Relaxed crystal structures

Lu2TiO5 (P21/m), relaxed in r2SCAN:
{"group": "P2_1/m", "cell": {"a": 5.93, "b": 3.62, "c": 11.149, "beta": 121.61}, "sites": [["Lu", "2e", 0.2736, 0.25, 0.348], ["Lu", "2e", 0.2585, 0.25, 0.0151], ["Ti", "2e", 0.3173, 0.25, 0.7064], ["O", "2e", 1.0079, 0.25, 0.11], ["O", "2e", -0.0268, 0.25, 0.6455], ["O", "2e", 0.461, 0.25, 0.5842], ["O", "2e", 0.4787, 0.25, 0.9031], ["O", "2e", 0.5531, 0.25, 0.2615]]}

PbLu2TiO6 (P21/m), relaxed in r2SCAN:
{"group": "P2_1/m", "cell": {"a": 5.986, "b": 3.653, "c": 15.454, "beta": 124.55}, "sites": [["Lu", "2e", 0.3139, 0.25, 0.258], ["Lu", "2e", 0.2596, 0.25, 0.0108], ["Ti", "2e", 0.2899, 0.25, 0.7826], ["Pb", "2e", 0.2384, 0.25, 0.4947], ["O", "2e", 0.0204, 0.25, 0.0813], ["O", "2e", 0.939, 0.25, 0.7343], ["O", "2e", 0.4206, 0.25, 0.6923], ["O", "2e", 0.4718, 0.25, 0.9292], ["O", "2e", 0.582, 0.25, 0.194], ["O", "2e", 0.4978, 0.25, 0.4302]]}

PbLu2TiO6 (P21/m), relaxed in r2SCAN:
{"group": "P2_1/m", "cell": {"a": 5.269, "b": 3.617, "c": 15.455, "beta": 97.17}, "sites": [["Lu", "2e", 0.2367, 0.25, 0.8219], ["Lu", "2e", 0.2661, 0.25, 0.0465], ["Ti", "2e", 0.3538, 0.25, 0.2868], ["Pb", "2e", 0.2777, 0.25, 0.5582], ["O", "2e", -0.0134, 0.25, 0.9212], ["O", "2e", 1.0187, 0.25, 0.2531], ["O", "2e", 0.4565, 0.25, 0.4247], ["O", "2e", 0.5097, 0.25, 0.1877], ["O", "2e", 0.4878, 0.25, 0.9376], ["O", "2e", 0.5155, 0.25, 0.695]]}

Lu2TiO5 (C2/m), relaxed in r2SCAN:
{"group": "C2/m", "cell": {"a": 12.163, "b": 3.583, "c": 10.215, "beta": 118.03}, "sites": [["Lu", "2a", 0, 0, 0], ["Lu", "2c", 0, 0, 0.5], ["Lu", "4i", 0.3496, 0, 0.1648], ["Ti", "4i", 0.6723, 0, 0.3481], ["O", "4i", 0.5501, 0, 0.1495], ["O", "4i", 0.1912, 0, 0.4109], ["O", "4i", 0.8415, 0, 0.0343], ["O", "4i", 0.5207, 0, 0.3819], ["O", "4i", 0.1921, 0, 0.7048]]}

Lu2TiO5 (C2/m), relaxed in r2SCAN:
{"group": "C2/m", "cell": {"a": 18.32, "b": 3.58, "c": 6.359, "beta": 108.87}, "sites": [["Lu", "2a", 0, 0, 0], ["Lu", "2d", 0, 0.5, 0.5], ["Lu", "4i", 0.8304, 0, 0.4703], ["Ti", "4i", 0.3286, 0, 0.0057], ["O", "4i", 0.4316, 0, 0.0372], ["O", "4i", 0.8007, 0, 0.0421], ["O", "4i", 0.0433, 0, 0.3557], ["O", "4i", 0.3659, 0, 0.3408], ["O", "4i", 0.7017, 0, 0.3177]]}

Lu2TiO5 (C2/m), relaxed in r2SCAN:
{"group": "C2/m", "cell": {"a": 18.384, "b": 3.539, "c": 7.373, "beta": 124.53}, "sites": [["Lu", "2a", 0, 0, 0], ["Lu", "2c", 0, 0, 0.5], ["Lu", "4i", 0.6719, 0, 0.5238], ["Ti", "4i", 0.6744, 0, 0.0146], ["O", "4i", 0.5759, 0, 0.0144], ["O", "4i", 0.2165, 0, 0.0514], ["O", "4i", 0.0767, 0, 0.3561], ["O", "4i", 0.7413, 0, 0.3418], ["O", "4i", 0.4052, 0, 0.3154]]}
